Relaxed surfaces of Pt8Co (I4/mmm)

Miller indices refer to the conventional cell with roughly a = 8.3 Å, c = 3.9 Å. A slab's termination, or an adsorbate's site, needn't be the most stable one. Unless it was free, the lattice is the bulk crystal's, which may come from another functional.

A (301) slab (4 Co and 32 Pt atoms, net moment 15.5 μB), relaxed in RPBE:
36
Lattice="8.3928 0 0 4.1765 7.2798 0 0 0 21.1381" pbc="T T F"
Pt 8.337 3.224 7.113
Pt 6.945 5.627 7.113
Pt 1.399 0.81 7.166
Pt 4.154 0.825 7.156
Pt 6.967 0.818 7.167
Pt 2.783 3.192 7.156
Co 5.577 3.23 7.223
Pt 4.176 5.636 7.167
Pt 9.749 5.647 7.154
Co 2.786 1.614 9.414
Pt 5.539 1.624 9.387
Pt 4.165 3.996 9.387
Pt 6.961 4.031 9.388
Pt 8.417 1.593 9.468
Pt 9.79 4.011 9.463
Pt 5.57 6.508 9.468
Pt 8.35 6.496 9.463
Pt 11.178 6.474 9.506
Pt 4.176 2.419 11.632
Pt 2.76 0.02 11.67
Pt 1.391 2.384 11.67
Pt 7.003 2.397 11.675
Pt 5.564 4.882 11.675
Co 12.567 7.279 11.724
Pt 8.393 4.861 11.75
Pt 11.189 4.896 11.751
Pt 9.815 7.269 11.751
Co 9.777 5.662 13.915
Pt 1.386 0.803 13.972
Pt 4.211 0.795 13.971
Pt 7.023 0.787 13.982
Pt 5.604 3.246 13.984
Pt 2.785 3.257 13.971
Pt 8.409 3.265 14.025
Pt 4.178 5.7 13.982
Pt 7.017 5.669 14.025

A (301) slab with H added as an adsorbate (4 Co, 1 H and 32 Pt atoms, net moment 15.6 μB), relaxed in RPBE with the first 18 atoms held:
37
Lattice="8.3928 0 0 4.1765 7.2798 0 0 0 21.1381" pbc="T T F"
Pt 1.399 0.81 5.916
Pt 4.154 0.825 5.906
Pt 6.967 0.818 5.917
Pt 2.783 3.192 5.906
Pt 8.337 3.224 5.863
Pt 4.176 5.636 5.917
Pt 6.945 5.627 5.863
Pt 9.749 5.647 5.904
Co 5.577 3.23 5.973
Pt 5.539 1.624 8.137
Pt 4.165 3.996 8.137
Pt 6.961 4.031 8.138
Co 2.786 1.614 8.164
Pt 8.417 1.593 8.218
Pt 9.79 4.011 8.213
Pt 5.57 6.508 8.218
Pt 8.35 6.496 8.213
Pt 11.178 6.474 8.256
Pt 2.768 0.007 10.425
Pt 1.396 2.378 10.442
Pt 4.188 2.415 10.391
Pt 5.574 4.873 10.433
Pt 7.024 2.393 10.452
Pt 8.403 4.836 10.511
Pt 11.194 4.887 10.503
Co 4.184 7.272 10.476
Pt 9.817 7.258 10.497
Pt 1.404 0.78 12.718
Pt 4.226 0.777 12.727
Pt 7.032 0.757 12.723
Pt 2.81 3.238 12.728
Pt 5.613 3.229 12.74
Pt 4.192 5.681 12.731
Co 9.792 5.659 12.67
Pt 7.041 5.651 12.776
Pt 8.435 3.247 12.903
H 8.515 3.273 14.455

A (301) slab with H added as an adsorbate (4 Co, 1 H and 32 Pt atoms, net moment 15.6 μB), relaxed in RPBE with the first 18 atoms held:
37
Lattice="8.3928 0 0 4.1765 7.2798 0 0 0 21.1381" pbc="T T F"
Pt 1.399 0.81 5.916
Pt 4.154 0.825 5.906
Pt 6.967 0.818 5.917
Pt 2.783 3.192 5.906
Pt 8.337 3.224 5.863
Pt 4.176 5.636 5.917
Pt 6.945 5.627 5.863
Pt 9.749 5.647 5.904
Co 5.577 3.23 5.973
Pt 5.539 1.624 8.137
Pt 4.165 3.996 8.137
Pt 6.961 4.031 8.138
Co 2.786 1.614 8.164
Pt 8.417 1.593 8.218
Pt 9.79 4.011 8.213
Pt 5.57 6.508 8.218
Pt 8.35 6.496 8.213
Pt 11.178 6.474 8.256
Pt 2.765 0.024 10.42
Pt 1.395 2.393 10.433
Pt 4.179 2.429 10.402
Pt 7.018 2.405 10.444
Pt 5.567 4.885 10.432
Co 0.003 0.001 10.478
Pt 8.398 4.862 10.509
Pt 11.188 4.896 10.509
Pt 9.818 7.273 10.494
Pt 1.389 0.786 12.714
Pt 4.217 0.789 12.727
Pt 7.024 0.777 12.737
Pt 5.607 3.25 12.742
Pt 4.181 5.706 12.734
Co 9.779 5.717 12.676
Pt 2.825 3.248 12.779
Pt 8.381 3.253 12.834
Pt 7.02 5.677 12.777
H 9.802 3.724 13.753

A (301) slab with H added as an adsorbate (4 Co, 1 H and 32 Pt atoms, net moment 15.6 μB), relaxed in RPBE with the first 18 atoms held:
37
Lattice="8.3928 0 0 4.1765 7.2798 0 0 0 21.1381" pbc="T T F"
Pt 1.399 0.81 5.916
Pt 4.154 0.825 5.906
Pt 6.967 0.818 5.917
Pt 2.783 3.192 5.906
Pt 8.337 3.224 5.863
Pt 4.176 5.636 5.917
Pt 6.945 5.627 5.863
Pt 9.749 5.647 5.904
Co 5.577 3.23 5.973
Pt 5.539 1.624 8.137
Pt 4.165 3.996 8.137
Pt 6.961 4.031 8.138
Co 2.786 1.614 8.164
Pt 8.417 1.593 8.218
Pt 9.79 4.011 8.213
Pt 5.57 6.508 8.218
Pt 8.35 6.496 8.213
Pt 11.178 6.474 8.256
Pt 2.764 0.012 10.438
Pt 1.386 2.391 10.438
Pt 4.18 2.421 10.384
Pt 7.012 2.4 10.439
Pt 5.571 4.887 10.439
Co 0.005 0.003 10.476
Pt 8.392 4.861 10.518
Pt 11.192 4.896 10.498
Pt 9.816 7.272 10.498
Pt 1.4 0.811 12.729
Pt 4.226 0.809 12.728
Pt 7.03 0.786 12.736
Pt 5.594 3.24 12.729
Pt 2.804 3.263 12.728
Pt 4.18 5.707 12.736
Co 9.838 5.698 12.667
Pt 8.441 3.255 12.844
Pt 7.024 5.702 12.844
H 7.828 4.534 13.873

A (301) slab with O added as an adsorbate (4 Co, 1 O and 32 Pt atoms, net moment 15.1 μB), relaxed in RPBE with the first 18 atoms held:
37
Lattice="8.3928 0 0 4.1765 7.2798 0 0 0 21.1381" pbc="T T F"
Pt 1.399 0.81 5.916
Pt 4.154 0.825 5.906
Pt 6.967 0.818 5.917
Pt 2.783 3.192 5.906
Pt 8.337 3.224 5.863
Pt 4.176 5.636 5.917
Pt 6.945 5.627 5.863
Pt 9.749 5.647 5.904
Co 5.577 3.23 5.973
Pt 5.539 1.624 8.137
Pt 4.165 3.996 8.137
Pt 6.961 4.031 8.138
Co 2.786 1.614 8.164
Pt 8.417 1.593 8.218
Pt 9.79 4.011 8.213
Pt 5.57 6.508 8.218
Pt 8.35 6.496 8.213
Pt 11.178 6.474 8.256
Pt 2.768 0.022 10.411
Pt 1.399 2.39 10.426
Pt 4.171 2.427 10.413
Pt 7.023 2.401 10.45
Pt 5.572 4.873 10.419
Pt 8.404 4.857 10.511
Pt 11.187 4.892 10.51
Co 4.182 7.279 10.463
Pt 9.817 7.26 10.504
Pt 1.392 0.776 12.71
Pt 4.218 0.776 12.727
Pt 7.023 0.769 12.739
Pt 5.606 3.22 12.745
Pt 4.207 5.707 12.709
Pt 2.884 3.211 12.794
Pt 8.321 3.199 12.848
Pt 6.991 5.671 12.754
Co 9.794 5.765 12.778
O 9.803 4.209 13.838

A (301) slab with O added as an adsorbate (4 Co, 1 O and 32 Pt atoms, net moment 15.1 μB), relaxed in RPBE with the first 18 atoms held:
37
Lattice="8.3928 0 0 4.1765 7.2798 0 0 0 21.1381" pbc="T T F"
Pt 1.399 0.81 5.916
Pt 4.154 0.825 5.906
Pt 6.967 0.818 5.917
Pt 2.783 3.192 5.906
Pt 8.337 3.224 5.863
Pt 4.176 5.636 5.917
Pt 6.945 5.627 5.863
Pt 9.749 5.647 5.904
Co 5.577 3.23 5.973
Pt 5.539 1.624 8.137
Pt 4.165 3.996 8.137
Pt 6.961 4.031 8.138
Co 2.786 1.614 8.164
Pt 8.417 1.593 8.218
Pt 9.79 4.011 8.213
Pt 5.57 6.508 8.218
Pt 8.35 6.496 8.213
Pt 11.178 6.474 8.256
Pt 2.763 0.017 10.425
Pt 1.39 2.388 10.425
Pt 4.181 2.422 10.364
Pt 7.016 2.401 10.444
Pt 5.574 4.891 10.444
Pt 8.388 4.858 10.52
Pt 11.177 4.896 10.506
Pt 9.809 7.259 10.506
Co 12.564 7.277 10.457
Pt 1.372 0.794 12.718
Pt 4.194 0.822 12.709
Pt 7.015 0.783 12.733
Pt 2.8 3.229 12.709
Pt 5.563 3.222 12.732
Pt 4.17 5.695 12.733
Co 9.862 5.712 12.779
Pt 8.377 3.18 12.878
Pt 6.927 5.684 12.878
O 8.581 4.97 13.909
